Relaxed point defects in LaZnAsO (R-3m)

Each is one defect in a periodic cell, named by the atoms that it adds and removes. Nearby atoms may have rearranged, and its site needn't be the most stable one. Unless it was free, the lattice is the bulk crystal's, which may come from another functional.

Zn in place of one O atom (As14La14O13Zn15, charge +2), loosely relaxed in r2SCAN:
56
Lattice="-10.2562 -3.5529 0 -8.205 7.1057 0 -2.0512 -1.1843 -10.6975" pbc="T T T"
O -10.312 3.582 -9.852
O -10.295 -3.548 -9.775
O -16.402 -0.004 -9.752
O -8.185 -0.028 -9.762
O -4.099 -0.047 -9.846
O -12.288 0.055 -9.768
O -14.339 3.575 -9.837
La -12.326 4.729 -9.154
La -8.224 -2.365 -9.122
La -12.299 -2.339 -9.146
La -18.435 1.193 -9.146
La -14.349 1.168 -9.124
La -10.248 1.18 -9.124
La -6.168 1.177 -9.125
As -10.263 5.912 -7.148
As -14.343 -1.202 -6.991
As -10.257 -1.187 -6.983
As -6.149 -1.196 -6.995
As -16.424 2.357 -6.981
As -12.311 2.384 -7
As -8.205 2.37 -6.985
Zn -10.255 -3.541 -6.271
Zn -12.297 0.016 -6.261
Zn -4.104 -0.008 -6.283
Zn -10.251 3.55 -6.28
Zn -6.137 3.54 -6.263
Zn -14.374 3.553 -6.266
Zn -8.198 0.003 -6.235
Zn -10.263 5.918 -4.766
Zn -14.271 -1.186 -4.403
Zn -10.252 -1.166 -4.386
Zn -6.167 -1.197 -4.395
Zn -16.451 2.296 -4.397
Zn -12.346 2.442 -4.403
Zn -8.181 2.361 -4.389
As -12.27 0.094 -3.658
As -14.443 3.543 -3.663
As -6.086 3.486 -3.656
As -10.308 -3.576 -3.627
As -8.198 0.01 -3.628
As -4.045 -0.028 -3.629
As -10.25 3.623 -3.632
Zn -10.27 5.904 -2.334
La -8.272 -2.353 -1.465
La -12.306 -2.022 -1.477
La -6.119 1.125 -1.455
La -14.348 1.181 -1.464
La -10.207 1.255 -1.465
La -12.625 4.556 -1.471
La -7.892 4.57 -1.478
O -6.244 -1.218 -0.827
O -10.24 -1.076 -0.838
O -12.325 2.313 -0.829
O -8.118 2.316 -0.83
O -16.336 2.374 -0.837
O -4.128 2.411 -0.829

Zn in place of one O atom (As14La14O13Zn15, charge -2), loosely relaxed in r2SCAN:
56
Lattice="-10.2562 -3.5529 0 -8.205 7.1057 0 -2.0512 -1.1843 -10.6975" pbc="T T T"
O -10.285 -3.534 -9.813
O -16.405 -0.012 -9.818
O -12.278 -0.017 -9.809
O -8.211 -0.005 -9.819
O -4.107 0.206 -9.818
O -14.602 3.423 -9.819
O -10.017 3.456 -9.822
La -12.301 -2.36 -9.191
La -8.224 -2.363 -9.2
La -18.438 1.201 -9.192
La -14.338 1.169 -9.204
La -10.267 1.191 -9.206
La -6.18 1.18 -9.206
La -12.305 4.771 -9.211
As -14.353 -1.193 -7.056
As -10.246 -1.182 -7.058
As -6.143 -1.193 -7.092
As -16.422 2.367 -7.057
As -12.303 2.396 -7.113
As -10.266 5.908 -7.062
As -8.196 2.366 -7.041
Zn -10.26 -3.537 -6.257
Zn -12.298 0.031 -6.347
Zn -8.188 0.005 -6.305
Zn -4.1 -0.006 -6.265
Zn -14.368 3.554 -6.348
Zn -10.243 3.552 -6.259
Zn -6.133 3.557 -6.312
Zn -14.319 -1.231 -4.463
Zn -10.252 -1.199 -4.453
Zn -6.157 -1.173 -4.46
Zn -16.484 2.339 -4.465
Zn -12.319 2.43 -4.49
Zn -8.227 2.362 -4.445
Zn -10.267 5.909 -4.406
As -12.29 0.07 -3.778
As -14.435 3.544 -3.78
As -10.298 -3.56 -3.676
As -8.205 0.001 -3.701
As -4.083 -0.031 -3.682
As -6.11 3.508 -3.745
As -10.265 3.582 -3.673
La -8.319 -2.384 -1.503
La -12.3 -2.005 -1.501
La -6.082 1.092 -1.508
La -14.354 1.181 -1.539
La -10.205 1.289 -1.507
La -12.641 4.541 -1.491
La -7.867 4.552 -1.492
Zn -10.264 5.908 -1.238
O -6.308 -1.201 -0.899
O -10.209 -1.042 -0.902
O -12.348 2.243 -0.904
O -8.11 2.252 -0.902
O -16.277 2.414 -0.896
O -4.166 2.458 -0.909

Zn in place of one O atom (As14La14O13Zn15, charge -4), relaxed in r2SCAN:
56
Lattice="-10.2562 -3.5529 0 -8.205 7.1057 0 -2.0512 -1.1843 -10.6975" pbc="T T T"
O -15.048 3.145 -9.935
O -10.258 -3.498 -9.84
O -16.392 -0.04 -9.828
O -12.253 -0.019 -9.831
O -8.238 0.028 -9.832
O -4.08 0.369 -9.778
O -9.839 3.406 -9.802
La -12.274 -2.347 -9.218
La -8.228 -2.34 -9.249
La -14.329 1.139 -9.235
La -18.379 1.234 -9.227
La -10.265 1.227 -9.232
La -6.173 1.156 -9.227
La -12.154 4.855 -8.853
As -10.23 -1.16 -7.053
As -6.139 -1.172 -7.063
As -12.274 2.376 -7.086
As -10.165 5.969 -7.071
As -14.335 -1.182 -7.04
As -16.406 2.384 -7.028
As -8.163 2.39 -7.039
Zn -14.348 3.55 -6.354
Zn -16.365 0.021 -6.307
Zn -12.285 0.015 -6.32
Zn -8.194 0.036 -6.304
Zn -10.257 -3.527 -6.215
Zn -4 -0.008 -6.237
Zn -10.189 3.646 -6.247
Zn -14.36 -1.187 -4.462
Zn -6.184 -1.189 -4.458
Zn -16.479 2.342 -4.47
Zn -8.19 2.348 -4.459
Zn -12.313 2.378 -4.465
Zn -10.27 -1.197 -4.448
As -4.151 0.01 -3.757
As -14.412 3.532 -3.779
As -10.245 3.51 -3.77
As -10.274 -3.543 -3.701
As -12.309 0.024 -3.733
As -8.224 -0.007 -3.716
As -6.14 3.54 -3.703
Zn -10.307 5.882 -3.282
La -8.305 -2.376 -1.529
La -12.295 -2.167 -1.474
La -6.089 1.122 -1.525
La -14.35 1.157 -1.539
La -10.204 1.282 -1.525
La -12.615 4.552 -1.515
La -7.999 4.647 -1.475
O -6.337 -1.143 -0.976
O -12.331 2.171 -0.962
O -10.208 -1.062 -0.934
O -8.12 2.282 -0.938
O -16.261 2.431 -0.929
O -4.159 2.446 -0.926
Zn -10.361 5.845 -0.808

Zn in place of one O atom (As14La14O13Zn15, charge -1, atomic moments summing to 0.5 μB), loosely relaxed in r2SCAN:
56
Lattice="-10.2562 -3.5529 0 -8.205 7.1057 0 -2.0512 -1.1843 -10.6975" pbc="T T T"
O -10.196 3.544 -9.856
O -10.284 -3.564 -9.805
O -16.423 -0.02 -9.808
O -12.268 0.003 -9.803
O -8.202 -0.013 -9.801
O -4.079 0.128 -9.82
O -14.484 3.475 -9.821
La -12.324 4.764 -9.302
La -12.28 -2.352 -9.158
La -8.229 -2.372 -9.176
La -18.462 1.187 -9.194
La -14.346 1.168 -9.179
La -10.266 1.198 -9.197
La -6.18 1.187 -9.175
As -6.126 -1.199 -7.063
As -16.429 2.351 -7.064
As -12.302 2.401 -7.125
As -8.195 2.356 -7.058
As -10.263 5.895 -7.064
As -14.346 -1.206 -7.029
As -10.237 -1.18 -7.047
Zn -10.257 -3.543 -6.26
Zn -12.292 0.045 -6.337
Zn -8.171 -0.003 -6.292
Zn -14.369 3.539 -6.349
Zn -10.24 3.526 -6.274
Zn -6.141 3.543 -6.305
Zn -4.08 -0.018 -6.247
Zn -16.478 2.333 -4.466
Zn -8.229 2.347 -4.451
Zn -12.315 2.437 -4.504
Zn -10.242 5.881 -4.483
Zn -14.305 -1.237 -4.426
Zn -10.246 -1.197 -4.438
Zn -6.125 -1.188 -4.437
As -12.287 0.085 -3.786
As -14.429 3.527 -3.774
As -10.294 -3.562 -3.669
As -8.186 -0.009 -3.693
As -6.115 3.496 -3.731
As -10.261 3.559 -3.684
As -4.035 -0.051 -3.608
Zn -10.353 6.026 -1.558
La -8.282 -2.391 -1.505
La -12.281 -1.877 -1.465
La -6.097 1.101 -1.49
La -14.367 1.168 -1.529
La -10.204 1.269 -1.505
La -12.663 4.502 -1.488
La -7.95 4.581 -1.545
O -6.299 -1.193 -0.871
O -10.158 -1.058 -0.866
O -12.33 2.274 -0.874
O -8.119 2.297 -0.887
O -16.328 2.375 -0.894
O -4.193 2.443 -0.876

Zn in place of one O atom (As14La14O13Zn15, charge -3, atomic moments summing to 0.5 μB), relaxed in r2SCAN:
56
Lattice="-10.2562 -3.5529 0 -8.205 7.1057 0 -2.0512 -1.1843 -10.6975" pbc="T T T"
O -15.711 2.754 -10.211
O -10.321 -3.466 -9.866
O -16.379 -0.13 -9.85
O -12.222 0.04 -9.855
O -8.205 0.041 -9.853
O -3.976 0.225 -9.786
O -9.95 3.598 -9.774
La -8.211 -2.369 -9.317
La -14.342 1.168 -9.303
La -18.244 1.289 -9.27
La -12.242 -2.275 -9.213
La -6.123 1.111 -9.241
La -10.223 1.276 -9.246
La -11.937 4.929 -8.868
As -14.305 -1.151 -7.081
As -6.068 -1.169 -7.097
As -10.165 -1.129 -7.078
As -12.229 2.416 -7.116
As -8.119 2.417 -7.084
As -16.365 2.411 -7.023
As -10.051 6.024 -7.027
Zn -12.244 0.037 -6.357
Zn -14.301 3.57 -6.419
Zn -16.331 0.036 -6.323
Zn -8.125 0.062 -6.337
Zn -10.18 -3.459 -6.184
Zn -3.933 0.012 -6.247
Zn -10.133 3.68 -6.244
Zn -14.367 -1.193 -4.497
Zn -10.282 -1.193 -4.462
Zn -6.191 -1.211 -4.509
Zn -16.527 2.312 -4.49
Zn -8.214 2.348 -4.501
Zn -12.334 2.363 -4.517
As -12.321 0.01 -3.765
As -8.225 -0.005 -3.753
As -4.161 0 -3.767
As -14.465 3.497 -3.84
As -10.275 3.511 -3.763
As -10.3 -3.548 -3.652
As -6.169 3.526 -3.713
Zn -10.352 5.869 -3.272
La -8.292 -2.346 -1.552
La -14.358 1.135 -1.553
La -6.083 1.149 -1.552
La -12.775 4.45 -1.609
La -12.286 -2.19 -1.497
La -10.185 1.283 -1.55
La -8.044 4.685 -1.477
O -6.393 -1.075 -1.031
O -12.304 2.08 -1.026
O -16.303 2.408 -0.951
O -10.219 -1.071 -0.947
O -8.088 2.369 -0.927
O -4.091 2.41 -0.95
Zn -10.657 5.712 -0.718

Zn in place of one As atom (As13La14O14Zn15, charge +3), loosely relaxed in r2SCAN:
56
Lattice="-10.2562 -3.5529 0 -8.205 7.1057 0 -2.0512 -1.1843 -10.6975" pbc="T T T"
O -10.303 -3.562 -9.805
O -16.41 0.012 -9.831
O -12.296 0.002 -9.836
O -8.21 0.012 -9.827
O -4.049 -0.016 -9.809
O -14.365 3.573 -9.841
O -10.264 3.626 -9.807
La -18.413 1.168 -9.255
La -12.358 4.729 -9.276
La -8.221 -2.352 -9.214
La -12.304 -2.308 -9.233
La -14.34 1.191 -9.233
La -10.247 1.213 -9.214
La -6.145 1.18 -9.224
As -14.314 -1.167 -7.057
As -10.286 -1.17 -7.058
As -6.165 -1.177 -7.064
As -16.382 2.324 -7.057
As -12.311 2.403 -7.064
As -8.193 2.388 -7.063
Zn -10.244 5.954 -6.585
Zn -14.349 3.579 -6.251
Zn -9.954 -3.4 -6.2
Zn -12.297 0.018 -6.235
Zn -8.235 0.009 -6.249
Zn -4.349 0.152 -6.21
Zn -10.248 3.331 -6.232
Zn -6.14 3.526 -6.246
Zn -6.217 -1.225 -4.429
Zn -14.339 -1.136 -4.423
Zn -10.284 -1.122 -4.41
Zn -16.372 2.315 -4.417
Zn -12.363 2.371 -4.436
Zn -8.155 2.357 -4.436
Zn -10.273 5.913 -3.993
As -10.246 -3.537 -3.756
As -12.312 0.038 -3.663
As -8.21 0.015 -3.675
As -4.13 0.008 -3.747
As -10.254 3.55 -3.747
As -6.141 3.54 -3.659
As -14.377 3.557 -3.665
La -8.2 -2.357 -1.509
La -14.348 1.186 -1.525
La -10.254 1.204 -1.524
La -6.158 1.207 -1.492
La -2.04 1.224 -1.504
La -12.352 4.722 -1.523
La -8.17 4.741 -1.501
O -10.273 5.918 -0.953
O -10.248 -1.158 -0.9
O -6.173 -1.188 -0.894
O -4.076 2.348 -0.895
O -16.402 2.375 -0.913
O -12.296 2.386 -0.9
O -8.201 2.401 -0.894

Zn in place of one As atom (As13La14O14Zn15, charge -1), loosely relaxed in r2SCAN:
56
Lattice="-10.2562 -3.5529 0 -8.205 7.1057 0 -2.0512 -1.1843 -10.6975" pbc="T T T"
O -10.203 -3.503 -9.866
O -4.169 0.054 -9.86
O -16.383 0.014 -9.801
O -8.206 0.036 -9.802
O -12.296 0.051 -9.802
O -14.381 3.552 -9.807
O -10.26 3.561 -9.809
La -12.3 -2.406 -9.192
La -8.197 -2.343 -9.192
La -18.459 1.244 -9.195
La -14.349 1.191 -9.18
La -10.255 1.202 -9.18
La -6.155 1.211 -9.193
La -12.308 4.788 -9.185
Zn -10.244 5.971 -7.166
As -14.315 -1.276 -6.997
As -10.281 -1.229 -7
As -6.25 -1.158 -7.021
As -16.327 2.339 -7.026
As -12.263 2.41 -6.994
As -8.277 2.469 -6.986
Zn -10.274 -3.723 -6.358
Zn -4.099 -0.201 -6.312
Zn -12.305 0 -6.267
Zn -8.291 0.044 -6.261
Zn -6.122 3.519 -6.281
Zn -14.339 3.573 -6.288
Zn -10.301 3.671 -6.11
Zn -10.225 5.903 -4.639
Zn -14.361 -1.21 -4.408
Zn -10.26 -1.225 -4.413
Zn -6.151 -1.146 -4.413
Zn -16.423 2.395 -4.425
Zn -12.296 2.382 -4.391
Zn -8.221 2.388 -4.39
As -12.301 0.021 -3.656
As -8.214 0.025 -3.657
As -14.351 3.581 -3.661
As -6.149 3.572 -3.66
As -10.256 -3.554 -3.615
As -4.076 -0.007 -3.649
As -10.252 3.578 -3.565
La -8.195 -2.34 -1.534
La -14.343 1.196 -1.504
La -10.255 1.2 -1.487
La -6.147 1.201 -1.511
La -2.055 1.186 -1.534
La -12.298 4.772 -1.5
La -8.198 4.772 -1.497
O -10.255 -1.176 -0.874
O -6.133 -1.15 -0.884
O -16.373 2.391 -0.877
O -12.306 2.371 -0.87
O -8.188 2.364 -0.87
O -4.127 2.399 -0.885
O -10.244 5.943 -0.859

Zn in place of one As atom (As13La14O14Zn15, charge -3), loosely relaxed in r2SCAN:
56
Lattice="-10.2562 -3.5529 0 -8.205 7.1057 0 -2.0512 -1.1843 -10.6975" pbc="T T T"
O -10.197 -3.503 -9.853
O -4.172 0.05 -9.854
O -10.251 3.477 -9.865
O -16.382 -0.003 -9.799
O -8.202 0.002 -9.81
O -12.306 0.057 -9.806
O -14.4 3.536 -9.81
La -8.189 -2.366 -9.173
La -10.26 1.173 -9.18
La -6.161 1.197 -9.175
La -12.312 -2.433 -9.126
La -18.519 1.212 -9.13
La -14.356 1.185 -9.146
La -12.24 4.765 -9.117
Zn -10.253 5.909 -7.223
As -14.399 -1.194 -7.01
As -10.253 -1.175 -7.009
As -6.163 -1.207 -7.01
As -12.288 2.321 -7.008
As -8.172 2.332 -7.008
As -16.398 2.403 -7.007
Zn -10.403 -3.625 -6.381
Zn -3.962 -0.086 -6.393
Zn -10.226 3.696 -6.423
Zn -16.405 0.041 -6.295
Zn -12.334 -0.029 -6.302
Zn -8.194 -0.017 -6.295
Zn -14.321 3.537 -6.303
Zn -10.261 5.928 -4.723
Zn -10.254 -1.227 -4.419
Zn -6.113 -1.147 -4.42
Zn -4.125 2.332 -4.416
Zn -16.449 2.423 -4.423
Zn -12.256 2.386 -4.428
Zn -8.26 2.396 -4.428
As -12.312 0.007 -3.66
As -8.206 0.015 -3.663
As -14.345 3.569 -3.662
As -6.165 3.581 -3.666
As -10.274 -3.551 -3.59
As -4.082 0.009 -3.596
As -10.257 3.59 -3.605
La -8.206 -2.355 -1.512
La -14.363 1.202 -1.483
La -10.256 1.189 -1.489
La -6.139 1.183 -1.517
La -2.058 1.176 -1.508
La -8.221 4.746 -1.516
La -12.274 4.76 -1.495
O -10.25 -1.188 -0.854
O -6.132 -1.168 -0.88
O -8.189 2.321 -0.885
O -16.394 2.38 -0.864
O -12.313 2.357 -0.872
O -4.131 2.407 -0.881
O -10.233 5.928 -0.838

Zn in place of one As atom (As13La14O14Zn15, charge -2, atomic moments summing to 0.6 μB), loosely relaxed in r2SCAN:
56
Lattice="-10.2562 -3.5529 0 -8.205 7.1057 0 -2.0512 -1.1843 -10.6975" pbc="T T T"
O -10.203 -3.512 -9.862
O -4.17 0.043 -9.86
O -16.381 0.001 -9.801
O -8.203 0.012 -9.809
O -12.303 0.05 -9.809
O -14.382 3.542 -9.812
O -10.26 3.507 -9.849
La -12.307 -2.425 -9.153
La -8.193 -2.365 -9.19
La -18.494 1.218 -9.163
La -14.355 1.186 -9.167
La -10.257 1.181 -9.18
La -6.16 1.202 -9.185
La -12.269 4.77 -9.152
Zn -10.254 5.931 -7.203
As -14.354 -1.227 -7.005
As -10.262 -1.206 -7.014
As -6.198 -1.182 -7.02
As -16.367 2.371 -7.023
As -12.272 2.365 -7.007
As -8.23 2.396 -6.999
Zn -10.345 -3.675 -6.378
Zn -4.027 -0.138 -6.346
Zn -12.312 -0.016 -6.294
Zn -8.241 0.012 -6.285
Zn -14.33 3.552 -6.301
Zn -6.143 3.556 -6.295
Zn -10.266 3.687 -6.253
Zn -10.243 5.931 -4.689
Zn -10.255 -1.233 -4.424
Zn -6.135 -1.152 -4.424
Zn -4.116 2.337 -4.415
Zn -16.438 2.41 -4.434
Zn -12.282 2.377 -4.409
Zn -8.231 2.385 -4.403
As -12.305 0.007 -3.665
As -8.21 0.012 -3.665
As -14.352 3.572 -3.666
As -6.156 3.58 -3.669
As -10.262 -3.557 -3.604
As -4.082 -0.001 -3.625
As -10.254 3.581 -3.607
La -8.194 -2.348 -1.525
La -14.357 1.197 -1.492
La -10.253 1.189 -1.495
La -6.142 1.19 -1.517
La -2.053 1.177 -1.527
La -8.208 4.749 -1.521
La -12.289 4.757 -1.505
O -10.25 -1.186 -0.862
O -6.127 -1.161 -0.887
O -8.19 2.337 -0.879
O -16.391 2.382 -0.871
O -12.306 2.357 -0.875
O -4.124 2.4 -0.883
O -10.238 5.928 -0.852

Zn in place of one La atom (As14La13O14Zn15, charge -1), loosely relaxed in r2SCAN:
56
Lattice="-10.2562 -3.5529 0 -8.205 7.1057 0 -2.0512 -1.1843 -10.6975" pbc="T T T"
O -4.105 0.424 -9.874
O -14.749 3.315 -9.868
O -10.251 -3.547 -9.833
O -16.438 0.003 -9.824
O -12.291 -0.013 -9.829
O -8.23 0.019 -9.828
O -10.06 3.454 -9.813
La -12.318 -2.352 -9.192
La -8.213 -2.368 -9.174
La -10.251 1.143 -9.195
La -18.434 1.21 -9.183
La -14.384 1.151 -9.199
La -6.153 1.192 -9.189
Zn -11.819 4.299 -9.24
As -12.333 2.542 -7.21
As -10.363 5.868 -7.153
As -6.143 -1.181 -7.073
As -14.369 -1.164 -6.985
As -10.274 -1.168 -7.008
As -16.448 2.376 -6.98
As -8.228 2.38 -7.003
Zn -12.313 0.094 -6.358
Zn -10.351 -3.562 -6.324
Zn -8.165 -0.003 -6.297
Zn -4.113 -0.003 -6.302
Zn -14.38 3.603 -6.31
Zn -10.268 3.568 -6.25
Zn -6.169 3.566 -6.25
Zn -6.147 -1.156 -4.463
Zn -14.355 -1.189 -4.406
Zn -10.253 -1.185 -4.431
Zn -16.426 2.382 -4.403
Zn -12.314 2.423 -4.389
Zn -8.217 2.366 -4.418
Zn -10.29 5.928 -4.448
As -10.295 -3.549 -3.668
As -12.299 0.04 -3.726
As -8.204 0.009 -3.669
As -14.353 3.585 -3.672
As -10.26 3.585 -3.654
As -4.088 0.003 -3.639
As -6.162 3.564 -3.64
La -8.194 -2.345 -1.525
La -14.356 1.175 -1.518
La -10.245 1.173 -1.516
La -6.162 1.183 -1.523
La -8.195 4.741 -1.47
La -2.05 1.167 -1.393
La -12.304 4.737 -1.393
O -10.216 -1.194 -0.928
O -6.162 -1.147 -0.908
O -12.281 2.308 -0.921
O -16.399 2.386 -0.905
O -8.22 2.374 -0.902
O -4.144 2.367 -0.921
O -10.218 5.877 -0.515

Zn in place of one La atom (As14La13O14Zn15, charge -2, atomic moments summing to 0.6 μB), loosely relaxed in r2SCAN:
56
Lattice="-10.2562 -3.5529 0 -8.205 7.1057 0 -2.0512 -1.1843 -10.6975" pbc="T T T"
O -4.108 0.448 -9.893
O -14.765 3.312 -9.891
O -10.244 -3.545 -9.816
O -16.43 0.006 -9.807
O -12.291 -0.009 -9.814
O -8.247 0.027 -9.814
O -10.083 3.47 -9.846
Zn -11.898 4.494 -9.345
La -12.319 -2.364 -9.182
La -8.203 -2.368 -9.18
La -18.46 1.204 -9.189
La -14.372 1.174 -9.187
La -10.272 1.191 -9.183
La -6.159 1.184 -9.189
As -6.139 -1.194 -7.065
As -12.321 2.421 -7.089
As -10.311 5.894 -7.1
As -14.361 -1.176 -6.978
As -10.265 -1.177 -6.999
As -16.43 2.372 -6.975
As -8.212 2.372 -7.003
Zn -10.324 -3.567 -6.288
Zn -8.16 -0.018 -6.291
Zn -4.109 -0.013 -6.314
Zn -12.303 0.072 -6.289
Zn -14.348 3.582 -6.317
Zn -10.275 3.569 -6.292
Zn -6.158 3.56 -6.252
Zn -6.16 -1.172 -4.468
Zn -12.321 2.36 -4.457
Zn -10.267 5.926 -4.457
Zn -14.359 -1.199 -4.4
Zn -10.262 -1.187 -4.414
Zn -16.419 2.386 -4.399
Zn -8.227 2.37 -4.415
As -8.209 0.01 -3.659
As -14.348 3.572 -3.654
As -10.27 3.567 -3.657
As -10.275 -3.546 -3.633
As -12.308 0 -3.642
As -4.099 -0.006 -3.646
As -6.163 3.564 -3.639
La -8.179 -2.348 -1.516
La -14.351 1.189 -1.505
La -10.251 1.167 -1.515
La -6.172 1.193 -1.513
La -8.203 4.748 -1.492
La -2.053 1.18 -1.422
La -12.31 4.736 -1.425
O -10.188 -1.192 -0.904
O -6.169 -1.12 -0.906
O -12.274 2.299 -0.906
O -16.386 2.402 -0.896
O -8.236 2.362 -0.893
O -4.169 2.377 -0.909
O -10.227 5.892 -0.784

One interstitial O atom (As32La32O33Zn32, charge -2), loosely relaxed in r2SCAN:
129
Lattice="8.205 -4.7371 -10.6975 0 9.4743 -10.6975 8.205 4.7371 10.6975" pbc="T T T"
As 8.207 4.734 -17.725
Zn 8.206 2.361 -16.986
Zn 6.152 5.919 -16.977
Zn 10.262 5.919 -16.977
Zn 8.202 4.733 -15.115
As 8.202 2.371 -14.362
As 6.151 5.926 -14.367
As 10.253 5.925 -14.367
La 8.207 -0.001 -12.207
La 6.134 3.558 -12.204
La 10.272 3.557 -12.207
La 4.101 7.082 -12.208
La 8.205 7.1 -12.207
La 12.306 7.082 -12.208
O 8.205 -2.37 -11.581
O 6.183 1.192 -11.578
O 10.23 1.193 -11.578
O 8.205 4.748 -11.58
O 4.138 4.76 -11.585
O 12.272 4.758 -11.587
O 2.073 8.309 -11.578
O 6.164 8.283 -11.581
O 10.245 8.283 -11.58
O 14.337 8.309 -11.578
O 8.204 -0.014 -9.819
O 6.177 3.542 -9.819
O 10.23 3.544 -9.821
O 4.104 7.134 -9.821
O 8.204 7.105 -9.819
O 12.302 7.133 -9.821
La 8.205 -2.364 -9.191
La 6.141 1.181 -9.19
La 10.268 1.183 -9.19
La 8.203 4.735 -9.194
La 4.142 4.765 -9.192
La 12.266 4.766 -9.193
La 2.034 8.287 -9.191
La 6.148 8.297 -9.194
La 10.261 8.298 -9.194
La 14.373 8.287 -9.191
As 6.156 -1.188 -7.028
As 10.257 -1.189 -7.028
As 4.098 2.361 -7.043
As 8.208 2.366 -7.035
As 12.314 2.362 -7.043
As 2.047 5.916 -7.041
As 6.161 5.92 -7.033
As 10.252 5.92 -7.031
As 14.365 5.916 -7.042
As 4.106 9.47 -7.035
As 8.206 9.466 -7.032
As 12.309 9.47 -7.034
Zn 4.097 0.004 -6.288
Zn 8.206 0.005 -6.279
Zn 12.315 0.004 -6.288
Zn 6.149 3.548 -6.271
Zn 10.264 3.549 -6.27
Zn 2.059 3.558 -6.293
Zn 14.353 3.557 -6.296
Zn 4.098 7.102 -6.27
Zn 8.206 7.106 -6.289
Zn 12.315 7.102 -6.27
Zn 6.155 10.666 -6.27
Zn 10.258 10.666 -6.271
Zn 6.147 -1.182 -4.418
Zn 10.256 -1.183 -4.417
Zn 4.108 2.371 -4.431
Zn 8.203 2.377 -4.409
Zn 12.298 2.371 -4.43
Zn 2.055 5.926 -4.431
Zn 6.139 5.914 -4.417
Zn 10.264 5.914 -4.413
Zn 14.35 5.925 -4.43
Zn 4.107 9.469 -4.41
Zn 8.203 9.486 -4.414
Zn 12.299 9.47 -4.41
As 4.098 0.004 -3.666
As 8.202 0.004 -3.67
As 12.305 0.004 -3.666
As 2.041 3.551 -3.678
As 6.156 3.559 -3.66
As 10.249 3.558 -3.659
As 14.364 3.552 -3.679
As 4.106 7.112 -3.659
As 8.202 7.108 -3.718
As 12.3 7.112 -3.658
As 6.152 10.655 -3.658
As 10.254 10.655 -3.659
La 2.056 1.176 -1.508
La 6.169 1.189 -1.508
La 10.24 1.189 -1.508
La 14.353 1.176 -1.506
La 4.057 4.706 -1.51
La 12.353 4.705 -1.511
La 8.205 11.892 -1.511
La 8.205 4.898 -1.421
La 6.294 8.205 -1.424
La 10.114 8.203 -1.424
O 4.096 2.34 -0.879
O 8.205 2.326 -0.888
O 12.314 2.34 -0.879
O 5.983 5.825 -0.921
O 10.426 5.821 -0.922
O 8.207 9.669 -0.924
O 8.207 7.105 -0.062
O 2.039 1.19 0.88
O 6.129 1.167 0.878
O 10.277 1.168 0.878
O 14.369 1.191 0.881
O 8.2 4.562 0.929
O 4.062 4.716 0.892
O 12.346 4.716 0.891
O 6.001 8.38 0.927
O 10.408 8.378 0.927
O 8.203 11.886 0.89
La 6.277 5.997 1.423
La 10.133 5.996 1.422
La 8.203 9.336 1.421
La 8.203 2.326 1.504
La 4.101 2.391 1.509
La 12.308 2.39 1.509
As 6.154 3.556 3.657
As 10.257 3.556 3.655
As 8.207 7.103 3.688
Zn 8.206 4.731 4.403
Zn 6.15 3.545 6.267
Zn 10.253 3.545 6.267
Zn 8.203 7.106 6.27
As 8.201 4.75 7.02
